Relaxed structures from a DFT study of an O vacancy near the interface of amorphous Al2O3 on amorphous InGa3Zn2O8

They can include metastable forms and reference structures, such as a clean host or a free molecule. Learned potentials proposed many of the starting structures, and made any amorphous part.

A periodic cell (Al52Ga30In10O157Zn20, charge +1, net moment 1 μB), relaxed in r2SCAN:
269
Lattice="11 0 0 0 11 0 0 0 25.3497" pbc="T T T"
Ga 8.34 3.853 0.17
O 7.945 9.148 0.176
O 0.364 9.852 0.212
In 2.361 3.827 0.553
O 5.481 6.983 0.577
Zn 3.391 0.597 0.762
Ga 9.624 9.063 0.873
Zn 8.085 0.855 1.001
Ga 5.455 5.11 1.055
O 8.942 5.349 1.147
Ga 3.355 7.214 1.065
O 5.64 3.129 1.232
O 3.596 5.342 1.234
O 1.484 7.682 1.223
In 10.973 6.141 1.298
O 8.895 2.688 1.54
O 2.948 2.207 1.737
O 3.295 9.955 1.665
O 0.369 0.896 1.774
Zn 10.868 2.752 1.778
Zn 1.406 9.656 1.898
O 6.403 0.381 2.021
O 9.057 10.514 2.09
O 0.752 4.368 2.329
O 9.845 7.752 2.319
Ga 5.947 2.019 2.64
Zn 8.286 6.383 2.731
O 5.974 5.45 2.837
O 3.922 7.718 2.799
O 7.17 7.96 2.862
Ga 10.32 0.282 3.24
Zn 8.65 3.621 3.248
In 7.286 9.968 3.325
Ga 5.613 7.228 3.395
Ga 3.837 9.741 3.415
Ga 2.791 1.94 3.525
O 0.403 9.745 3.622
O 0.94 6.648 3.817
O 7.259 2.408 3.886
O 4.612 2.463 3.911
Zn 4.753 4.508 3.963
Ga 10.696 7.997 3.955
O 2.846 0.23 4.065
Ga 1.249 4.75 4.086
O 9.993 1.866 4.216
O 8.706 5.213 4.239
O 5.443 9.705 4.302
Zn 2.757 7.077 4.378
O 1.722 2.894 4.614
O 3.086 5.169 4.694
O 8.694 10.649 4.81
O 3.011 8.841 5.048
Ga 8.286 1.486 5.168
O 5.264 7.188 5.21
Zn 1.647 10.251 5.157
Ga 5.459 2.39 5.617
O 5.899 4.198 5.633
O 10.019 7.951 5.625
O 0.497 4.685 5.82
Zn 10.69 2.88 5.853
Ga 4.71 8.841 5.971
O 6.652 1.081 6.08
In 7.822 4.972 6.169
Zn 4.826 5.816 6.434
O 8.735 2.844 6.452
In 2.413 3.871 6.575
Zn 10.756 6.311 6.626
In 9.098 9.543 6.637
O 3.998 2.404 6.749
O 0.588 10.284 6.7
O 4.564 10.442 6.967
O 7.061 9.115 7.138
O 0.935 2.459 7.434
Ga 6.349 10.791 7.436
O 9.185 5.71 7.472
O 1.347 7.051 7.476
Zn 1.526 0.615 7.721
O 6.348 5.951 7.655
O 3.643 5.086 7.755
O 4.253 8.036 7.771
Ga 0.863 8.745 7.795
O 8.764 0.225 8.036
In 8.032 2.244 8.447
O 10.103 8.868 8.443
Ga 4.423 1.911 8.462
Ga 3.874 9.776 8.643
O 6.121 1.198 8.686
Zn 2.929 6.725 8.668
In 6.207 7.795 8.755
O 3.136 0.706 8.888
Ga 5.497 4.81 8.979
O 2.059 9.455 8.956
Ga 0.376 2.739 9.212
O 7.158 3.988 9.214
Zn 8.79 5.148 9.253
O 9.655 3.224 9.504
O 5.535 9.725 9.571
O 0.238 0.864 9.687
O 4.518 3.287 9.671
Ga 9.57 10.927 9.725
O 1.645 3.968 9.773
O 4.906 6.3 9.948
Ga 9.523 7.897 9.885
O 7.812 7.266 9.965
Zn 1.882 0.022 10.343
O 10.167 6.249 10.296
O 8.21 1.002 10.548
Zn 6.3 0.266 10.554
O 2.296 6.945 10.68
Ga 3.096 3.372 10.808
O 9.794 9.475 10.944
In 0.842 5.447 11.117
O 3.018 9.871 11.353
O 2.444 1.8 11.521
In 9.111 2.63 11.598
Zn 7.755 6.321 11.728
Ga 4.332 6.438 11.705
O 0.007 3.552 11.933
Ga 2.216 8.368 11.918
O 5.322 1.083 12.043
O 3.496 4.71 12.038
O 8.245 4.508 12.18
O 6.005 6.955 12.395
Zn 3.648 0.282 12.504
O 10.277 1.195 12.832
Ga 1.057 1.667 12.782
Ga 9.822 9.108 12.766
O 3.462 7.512 13.029
O 8.466 7.853 12.955
O 0.632 8.379 12.983
O 0.644 5.679 13.247
Ga 6.176 1.924 13.389
O 1.928 0.163 13.493
Ga 6.701 8.291 13.496
Al 0.03 4.103 13.624
O 8.019 2.178 13.653
O 5.98 3.734 13.703
Zn 4.106 4.22 13.757
O 6.577 10.084 13.786
Al 7.836 4.12 13.851
O 1.267 2.941 14.097
Al 0.736 7.086 14.234
O 9.665 10.091 14.315
Ga 9.443 1.025 14.555
O 9.578 4.103 14.621
O 7.518 5.627 14.828
Al 3.738 7.543 14.838
O 5.547 1.419 15.116
O 4.218 5.753 15.058
O 5.793 7.666 15.096
O 3.33 9.356 15.083
Al 1.977 10.537 15.101
O 2.082 6.815 15.299
O 10.345 7.334 15.259
Al 6.514 10.909 15.309
O 3.304 3.477 15.527
Al 5.899 5.846 15.632
Al 8.811 6.532 15.716
Al 9.923 9.056 15.746
O 8.121 0.408 15.937
O 10.563 1.954 15.911
Al 1.453 2.546 15.853
Al 2.585 5.164 15.916
O 2.308 0.991 16.042
O 0.609 9.745 16.005
Al 4.842 2.764 16.14
O 8.314 8.27 16.086
O 0.88 4.321 16.247
Al 9.918 3.638 16.413
O 5.87 4.186 16.514
O 5.759 9.882 16.513
Al 6.628 8.291 16.713
Al 4.082 9.452 16.692
O 8.203 2.943 16.966
O 9.106 5.265 16.968
O 4.102 7.735 16.98
O 6.772 6.448 17.179
Al 7.417 4.493 17.351
Al 8.104 1.28 17.488
O 4.414 1.966 17.621
O 2.708 5.387 17.672
Al 1.113 9.666 17.716
O 2.913 10.219 17.66
Al 2.794 1.063 17.885
O 1.626 2.532 17.853
Al 2.917 7.094 18.092
Al 1.233 4.389 18.234
O 1.42 8.001 18.16
O 10.42 3.522 18.302
O 10.275 9.204 18.267
O 6.673 0.673 18.356
O 6.958 8.632 18.448
O 0.961 0.22 18.61
O 9.465 0.932 18.595
Al 0.058 1.873 18.662
O 0.236 5.793 18.836
Al 7.353 6.926 18.911
Al 10.815 7.531 18.983
O 7.62 4.839 19.083
Al 9.553 5.091 19.055
Al 5.246 1.625 19.166
O 9.089 6.912 19.2
Al 6.513 10.135 19.381
Al 9.562 10.366 19.43
O 3.501 0.991 19.647
O 3.444 7.021 19.763
O 4.87 9.451 19.772
O 1.964 4.193 19.982
O 6.009 6.509 19.991
O 6.051 2.989 20.062
O 8.071 10.096 20.317
Al 1.195 0.103 20.376
Al 6.209 4.777 20.42
O 0.692 1.802 20.451
Al 3.002 5.512 20.559
O 5.803 0.575 20.652
O 0.297 7.87 20.69
Al 5.017 7.878 20.657
O 9.825 4.572 20.77
Al 4.011 10.674 20.78
O 2.322 9.876 20.861
O 10.623 10.43 20.878
O 4.44 4.704 21.153
Al 1.592 3.036 21.264
Al 6.511 1.99 21.496
Al 2.062 8.077 21.536
Al 0.167 5.556 21.619
O 1.848 6.213 21.705
O 6.355 8.463 21.695
Al 10.681 8.998 21.901
O 8.222 2.235 22.025
O 7.226 4.845 21.978
O 3.797 8.018 22.01
Al 7.658 9.498 21.951
Al 8.814 4.001 22.12
O 2.982 2.575 22.219
O 0.64 3.941 22.437
O 4.137 0.011 22.549
O 9.121 8.76 22.628
Al 4.243 3.889 22.744
O 10.017 6.107 22.778
O 5.633 2.717 22.861
O 1.023 8.665 22.988
O 7.168 10.91 23.012
O 4.865 5.843 23.406
Al 8.404 1.209 23.532
Al 3.405 1.388 23.533
Al 6.59 5.578 23.47
Al 4.31 7.569 23.613
Al 5.476 10.576 23.642
Al 9.225 7.302 23.691
O 9.302 3.837 23.881
Al 0.075 3.988 24.095
O 7.543 6.918 24.066
O 5.426 8.914 24.218
O 9.859 0.703 24.286
O 3.877 3.259 24.434
O 2.117 0.707 24.523
O 2.924 7.774 24.648
O 4.882 0.904 24.731
O 7.432 1.954 24.826
Al 5.699 2.603 24.798
Al 1.13 8.303 24.774
O 6.621 4.455 24.863
O 0.946 5.209 25.001
O 10.348 7.646 25.002
Al 0.413 0.75 25.191
O 0.539 2.66 25.173
Al 6.668 8.061 25.193

A periodic cell (Al52Ga30In10O157Zn20), relaxed in r2SCAN:
269
Lattice="11 0 0 0 11 0 0 0 25.3497" pbc="T T T"
Ga 8.302 3.861 0.19
O 7.926 9.252 0.291
O 0.303 9.859 0.265
In 2.488 3.905 0.423
Zn 3.411 0.67 0.546
O 5.532 7.205 0.77
Zn 8.171 0.81 0.91
Ga 9.618 9.072 0.92
Ga 5.488 5.223 0.985
Ga 3.418 7.338 1.019
O 5.693 3.218 1.242
O 8.956 5.343 1.209
O 3.635 5.464 1.214
O 1.508 7.7 1.196
In 10.985 6.162 1.26
O 2.951 2.269 1.643
O 8.948 2.698 1.569
Zn 10.928 2.839 1.695
O 3.281 10.112 1.677
O 0.41 0.969 1.79
Zn 1.442 9.661 1.885
O 6.517 0.437 2.046
O 9.109 10.526 2.169
O 0.747 4.444 2.342
O 9.88 7.752 2.336
Ga 6.021 2.074 2.598
O 5.998 5.514 2.808
Zn 8.299 6.394 2.759
O 3.906 7.841 2.8
O 7.263 7.981 3.101
Ga 10.386 0.342 3.222
Zn 8.673 3.662 3.218
Ga 5.613 7.295 3.309
In 7.313 10.014 3.345
Ga 2.809 1.988 3.422
Ga 3.839 9.851 3.404
O 0.432 9.78 3.627
O 4.638 2.505 3.856
O 7.269 2.464 3.939
Zn 4.768 4.549 3.885
O 0.975 6.7 3.897
Ga 10.721 8.038 3.966
O 2.852 0.323 4.104
Ga 1.278 4.8 4.078
O 10.035 1.839 4.289
O 8.74 5.211 4.278
O 5.436 9.809 4.315
Zn 2.808 7.135 4.358
O 1.772 2.941 4.567
O 3.125 5.206 4.689
O 8.643 10.667 4.901
O 2.987 8.911 5.062
Ga 8.315 1.513 5.184
O 5.198 7.245 5.154
Zn 1.642 10.322 5.157
Ga 5.497 2.442 5.547
O 5.9 4.256 5.609
O 10.058 7.988 5.651
O 0.542 4.691 5.833
Zn 10.714 2.907 5.856
Ga 4.679 8.885 5.937
O 6.676 1.165 6.135
In 7.822 4.978 6.175
Zn 4.82 5.866 6.383
O 8.768 2.867 6.477
In 2.463 3.855 6.52
Zn 10.765 6.313 6.604
O 4.058 2.425 6.73
In 9.117 9.565 6.66
O 0.569 10.296 6.702
O 4.574 10.457 6.981
O 7.09 9.151 7.197
O 0.967 2.458 7.436
Ga 6.353 10.818 7.399
O 9.189 5.733 7.47
O 1.33 7.052 7.515
O 6.329 6.001 7.634
O 3.664 5.093 7.733
Zn 1.519 0.597 7.753
O 4.237 8.053 7.771
Ga 0.857 8.752 7.786
O 8.82 0.25 8.052
Ga 4.451 1.913 8.442
In 8.036 2.229 8.444
O 10.11 8.898 8.489
Ga 3.878 9.78 8.648
O 6.132 1.169 8.713
Zn 2.925 6.721 8.679
In 6.192 7.813 8.761
O 3.153 0.73 8.889
Ga 5.451 4.826 8.919
O 2.049 9.514 8.918
O 7.129 3.994 9.099
Ga 0.373 2.739 9.202
Zn 8.775 5.14 9.238
O 9.649 3.218 9.506
O 5.498 9.697 9.627
O 0.252 0.867 9.691
O 4.508 3.29 9.655
Ga 9.595 10.909 9.742
O 1.635 3.954 9.796
O 4.875 6.296 9.945
Ga 9.518 7.905 9.918
O 7.801 7.289 9.968
O 10.121 6.237 10.322
Zn 1.912 0.044 10.358
Zn 6.303 0.237 10.564
O 8.221 0.979 10.552
O 2.207 6.934 10.652
Ga 3.094 3.344 10.812
O 9.801 9.472 10.99
In 0.802 5.423 11.139
O 2.996 9.834 11.348
O 2.45 1.765 11.53
In 9.133 2.585 11.625
Zn 7.808 6.305 11.726
Ga 4.39 6.39 11.73
Ga 2.212 8.32 11.917
O 5.319 1.043 12.047
O 10.996 3.533 11.953
O 3.515 4.681 12.035
O 8.235 4.471 12.14
O 6.051 6.91 12.395
Zn 3.674 0.199 12.535
O 10.299 1.111 12.824
Ga 1.081 1.581 12.813
Ga 9.847 9.1 12.834
O 3.493 7.483 13.001
O 8.495 7.832 12.961
O 0.638 8.338 12.996
O 0.637 5.652 13.265
Ga 6.184 1.889 13.39
O 1.967 0.097 13.524
Ga 6.728 8.245 13.518
O 8.031 2.134 13.609
O 5.991 3.701 13.658
Al 0.06 4.062 13.659
Al 7.837 4.098 13.823
Zn 4.111 4.167 13.763
O 6.576 10.042 13.76
O 1.297 2.881 14.077
Al 0.724 7.059 14.263
O 9.733 10.036 14.414
Ga 9.459 0.961 14.569
O 9.566 4.048 14.59
O 7.52 5.613 14.787
Al 3.754 7.512 14.833
O 4.222 5.719 15.031
O 5.531 1.376 15.101
O 5.791 7.627 15.09
O 3.379 9.318 15.093
Al 2.02 10.494 15.157
O 2.1 6.795 15.278
O 10.362 7.298 15.324
Al 6.495 10.857 15.293
O 3.313 3.445 15.508
Al 5.902 5.803 15.616
Al 8.801 6.507 15.719
O 8.093 0.382 15.891
O 10.569 1.915 15.878
Al 1.474 2.518 15.851
Al 2.576 5.137 15.897
Al 9.982 9.019 15.917
O 2.334 0.973 16.052
O 8.309 8.235 16.084
O 0.693 9.692 16.072
Al 4.826 2.713 16.156
O 0.878 4.291 16.158
Al 9.9 3.591 16.389
O 5.869 4.138 16.469
O 5.775 9.823 16.503
Al 6.638 8.24 16.728
Al 4.106 9.389 16.727
O 8.178 2.889 16.929
O 9.071 5.205 16.929
O 4.095 7.675 17.005
O 6.751 6.392 17.164
Al 7.395 4.431 17.347
Al 8.064 1.229 17.453
O 2.699 5.336 17.643
O 4.412 1.956 17.651
O 2.949 10.204 17.655
O 1.625 2.526 17.823
Al 1.195 9.657 17.817
Al 2.779 1.037 17.935
Al 2.932 7.017 18.145
O 10.258 9.142 18.138
O 10.397 3.482 18.231
Al 1.25 4.342 18.246
O 1.446 7.965 18.245
O 6.653 0.614 18.319
O 9.456 0.852 18.48
O 6.945 8.558 18.46
Al 0.026 1.819 18.609
O 0.997 0.222 18.675
O 0.226 5.745 18.735
Al 7.327 6.843 18.913
Al 10.793 7.461 18.929
Al 9.544 5.046 18.991
O 7.602 4.784 19.071
O 9.071 6.865 19.083
Al 5.259 1.554 19.195
Al 9.564 10.312 19.343
Al 6.498 10.077 19.401
O 3.549 0.925 19.647
O 4.84 9.362 19.676
O 3.506 6.861 19.791
O 1.977 4.162 20
O 6.024 6.431 20.046
O 6.066 2.919 20.112
O 0.436 1.894 20.349
O 8.094 10.068 20.265
Al 6.217 4.701 20.514
Al 1.147 0.184 20.634
O 5.865 0.468 20.622
Al 5.033 7.832 20.644
O 2.207 9.645 20.57
O 9.807 4.668 20.72
Al 3.026 5.422 20.69
O 0.111 7.647 20.724
Al 3.872 10.48 20.687
O 10.579 10.321 20.788
Al 1.4 3.015 21.243
O 4.451 4.605 21.341
Al 6.621 1.847 21.495
Al 2.048 8.05 21.476
Al 0.097 5.715 21.568
O 6.366 8.53 21.616
O 1.841 6.229 21.725
Al 10.633 8.948 21.848
O 3.771 8.154 21.926
Al 7.649 9.579 21.933
O 8.301 2.322 22.025
O 7.226 4.877 22.046
Al 8.879 4.147 22.169
O 2.761 2.506 22.275
O 0.532 4.019 22.397
O 4.026 10.904 22.474
Al 4.19 3.437 22.674
O 9.096 8.806 22.651
Al 2.44 0.758 22.814
O 5.663 2.485 22.835
O 9.872 6.055 22.782
O 7.176 0.065 22.934
O 0.985 8.637 22.937
Al 6.572 5.732 23.475
O 4.995 6.325 23.466
Al 4.32 7.895 23.549
Al 8.411 1.365 23.56
Al 5.422 10.809 23.605
Al 9.213 7.34 23.7
O 9.325 3.82 23.942
Al 0.092 3.989 24.083
O 7.561 7.04 24.133
O 5.477 9.13 24.187
O 4.086 3.574 24.431
O 1.999 0.523 24.5
O 9.717 0.739 24.512
O 2.954 8.03 24.647
Al 5.655 2.614 24.805
Al 1.127 8.372 24.757
O 5.036 0.916 24.894
O 7.44 2.106 24.855
O 6.643 4.616 24.877
O 0.968 5.217 24.98
O 10.355 7.66 24.995
O 0.612 2.652 25.124
Al 0.367 0.751 25.247
Al 6.645 8.205 25.172

A periodic cell (Al52Ga30In10O157Zn20, charge +2), relaxed in r2SCAN:
269
Lattice="11 0 0 0 11 0 0 0 25.3497" pbc="T T T"
Ga 8.385 3.919 0.225
O 7.897 9.316 0.233
O 0.306 9.895 0.275
In 2.418 3.841 0.516
Zn 7.696 0.329 0.78
Zn 3.526 0.585 0.78
O 5.599 7.084 0.776
Ga 5.514 5.149 1.015
Ga 3.405 7.269 1.034
Ga 9.602 9.045 0.956
O 3.657 5.386 1.13
O 8.956 5.454 1.143
O 5.697 3.102 1.187
O 1.498 7.704 1.23
In 0.001 6.151 1.315
O 8.906 2.777 1.58
O 2.961 2.208 1.699
Zn 10.85 2.8 1.722
O 3.289 9.962 1.686
O 0.351 0.937 1.761
Zn 1.415 9.676 1.944
O 6.247 0.286 2.099
O 8.992 10.524 2.137
O 0.796 4.37 2.32
O 9.858 7.76 2.345
Ga 5.989 2.015 2.612
O 5.992 5.416 2.83
Zn 8.305 6.369 2.786
O 3.912 7.728 2.8
O 7.228 7.958 3.042
Ga 10.288 0.332 3.199
Zn 8.642 3.604 3.286
Ga 5.614 7.208 3.337
Ga 3.833 9.751 3.435
Ga 2.803 1.952 3.494
In 7.263 9.971 3.461
O 0.368 9.785 3.622
O 0.935 6.648 3.815
O 7.256 2.354 3.905
O 4.628 2.463 3.879
Zn 4.763 4.502 3.957
Ga 10.713 8.018 3.98
O 2.83 0.246 4.053
Ga 1.256 4.741 4.085
O 9.989 1.852 4.256
O 8.704 5.184 4.286
Zn 2.77 7.069 4.367
O 5.406 9.726 4.375
O 1.734 2.885 4.605
O 3.089 5.153 4.679
O 8.68 10.641 4.889
O 2.956 8.851 5.041
Ga 8.293 1.475 5.209
O 5.178 7.177 5.165
Zn 1.622 10.297 5.152
Ga 5.469 2.376 5.587
O 5.908 4.184 5.631
O 10.034 7.953 5.642
O 0.513 4.673 5.823
Zn 10.684 2.884 5.878
Ga 4.64 8.817 5.979
O 6.648 1.076 6.108
In 7.811 4.958 6.212
Zn 4.819 5.812 6.412
O 8.737 2.829 6.479
In 2.424 3.839 6.56
Zn 10.764 6.3 6.634
O 4.016 2.39 6.736
In 9.116 9.537 6.681
O 0.579 10.278 6.703
O 4.531 10.424 6.981
O 7.081 9.124 7.182
O 0.94 2.449 7.448
Ga 6.308 10.771 7.433
O 9.201 5.686 7.482
O 1.376 7.035 7.452
O 6.335 5.968 7.634
O 3.651 5.062 7.739
Zn 1.494 0.588 7.772
O 4.238 8.027 7.779
Ga 0.88 8.724 7.778
O 8.83 0.229 8.065
O 10.124 8.803 8.419
Ga 4.428 1.905 8.456
In 8.031 2.213 8.468
O 6.119 1.173 8.694
Zn 2.933 6.696 8.676
Ga 3.859 9.77 8.667
In 6.198 7.79 8.765
O 3.137 0.715 8.897
O 2.038 9.484 8.944
Ga 5.479 4.805 8.953
O 7.148 3.983 9.13
Ga 0.378 2.749 9.227
Zn 8.791 5.138 9.27
O 9.649 3.214 9.508
O 5.522 9.714 9.581
O 0.255 0.875 9.702
O 4.518 3.28 9.665
O 1.656 3.964 9.779
Ga 9.582 10.957 9.767
O 4.898 6.288 9.937
O 7.817 7.244 9.944
Ga 9.525 7.883 9.875
O 10.175 6.242 10.293
Zn 1.908 0.056 10.376
Zn 6.281 0.258 10.569
O 8.201 1.013 10.556
O 2.286 6.942 10.661
Ga 3.103 3.357 10.82
O 9.797 9.475 10.916
In 0.845 5.44 11.131
O 3.028 9.862 11.344
O 2.448 1.786 11.533
In 9.119 2.635 11.622
Zn 7.754 6.334 11.737
Ga 4.341 6.431 11.708
O 0.001 3.566 11.931
Ga 2.219 8.36 11.91
O 5.308 1.075 12.048
O 3.505 4.705 12.031
O 8.23 4.512 12.15
O 6.005 6.982 12.369
Zn 3.66 0.236 12.551
Ga 9.828 9.108 12.743
O 10.286 1.186 12.812
Ga 1.071 1.628 12.806
O 8.454 7.881 12.915
O 0.623 8.36 12.95
O 3.464 7.513 13.018
O 0.669 5.666 13.245
Ga 6.176 1.924 13.387
O 1.93 0.123 13.514
Ga 6.695 8.309 13.495
O 8.023 2.174 13.623
Al 0.046 4.095 13.636
O 5.988 3.737 13.669
Al 7.832 4.138 13.835
Zn 4.115 4.224 13.761
O 6.573 10.103 13.779
O 1.28 2.92 14.082
Al 0.734 7.079 14.223
O 9.689 10.1 14.28
Ga 9.443 1.032 14.552
O 9.569 4.086 14.597
O 7.516 5.656 14.794
Al 3.738 7.552 14.841
O 4.225 5.766 15.042
O 5.551 1.431 15.111
O 5.796 7.684 15.086
O 3.327 9.357 15.096
Al 1.966 10.529 15.148
O 10.322 7.329 15.213
O 2.082 6.83 15.284
Al 6.513 10.919 15.314
O 3.314 3.484 15.506
Al 5.905 5.862 15.631
Al 8.791 6.543 15.731
Al 9.926 9.052 15.692
Al 1.462 2.562 15.85
O 8.133 0.403 15.926
O 10.562 1.952 15.899
Al 2.581 5.176 15.898
O 2.298 1.004 16.047
Al 4.843 2.773 16.143
O 8.325 8.297 16.09
O 0.587 9.731 16.057
O 0.881 4.323 16.191
Al 9.913 3.636 16.403
O 5.881 4.195 16.493
O 5.753 9.892 16.51
Al 6.628 8.308 16.718
Al 4.08 9.447 16.713
O 9.078 5.248 16.943
O 8.2 2.923 16.969
O 4.115 7.731 16.992
O 6.779 6.469 17.167
Al 7.411 4.468 17.364
Al 8.127 1.259 17.497
O 4.414 1.984 17.625
O 2.728 5.38 17.64
O 2.91 10.24 17.657
Al 1.117 9.659 17.784
Al 2.789 1.081 17.893
O 1.637 2.571 17.855
Al 2.958 7.064 18.134
Al 1.263 4.419 18.234
O 6.675 0.687 18.343
O 10.41 3.526 18.275
O 1.492 8.017 18.254
O 6.953 8.648 18.448
O 10.364 9.214 18.442
O 0.976 0.262 18.617
O 9.47 0.906 18.627
Al 0.045 1.893 18.645
O 0.227 5.813 18.667
Al 7.362 6.942 18.91
Al 9.572 5.128 18.996
O 7.611 4.855 19.084
O 9.094 6.929 19.148
Al 10.853 7.522 19.054
Al 5.247 1.643 19.172
Al 6.512 10.157 19.372
Al 9.594 10.361 19.542
O 3.512 1.002 19.651
O 3.545 6.939 19.777
O 4.866 9.463 19.757
O 1.98 4.309 20.035
O 6.031 3.03 20.081
O 6.072 6.561 20.071
O 8.064 10.072 20.33
Al 1.175 0.182 20.382
O 0.668 1.877 20.422
Al 6.253 4.818 20.465
O 5.842 0.591 20.636
O 9.884 4.721 20.719
Al 3.01 5.587 20.742
Al 4.973 7.901 20.668
O 0.289 7.585 20.788
Al 3.97 10.652 20.759
O 2.256 9.932 20.867
O 10.632 10.527 21.015
Al 1.526 3.116 21.258
O 4.467 4.739 21.3
Al 6.613 1.996 21.443
Al 0.154 5.834 21.573
Al 1.853 8.195 21.634
O 6.26 8.552 21.792
O 1.907 6.268 21.942
Al 7.654 9.491 21.947
O 8.302 2.331 21.974
O 7.264 4.908 22.022
O 3.682 8.171 21.966
O 2.909 2.481 22.196
Al 8.944 4.224 22.156
O 0.586 3.992 22.428
O 4.146 0.006 22.524
Al 4.234 3.643 22.644
O 9.128 8.889 22.738
Al 10.539 9.97 22.699
O 5.697 2.63 22.842
O 9.885 5.967 22.836
O 7.237 10.967 22.958
O 0.931 8.928 23.104
Al 8.515 1.292 23.426
Al 3.394 1.312 23.529
Al 6.618 5.698 23.48
O 4.988 6.185 23.508
Al 4.291 7.78 23.544
Al 5.54 10.62 23.55
Al 9.278 7.349 23.651
O 10.11 0.437 23.754
O 9.309 3.713 23.934
Al 0.08 3.97 24.078
O 7.61 7.014 24.128
O 5.427 9.028 24.283
O 3.907 3.226 24.377
O 2.169 0.626 24.566
O 4.934 0.895 24.711
O 2.935 7.913 24.659
O 7.535 1.799 24.836
Al 5.785 2.578 24.759
O 6.662 4.473 24.838
Al 1.144 8.371 24.833
O 0.941 5.157 25.036
O 10.355 7.688 25.01
O 0.513 2.584 25.108
Al 0.505 0.744 25.215
Al 6.663 8.126 25.192
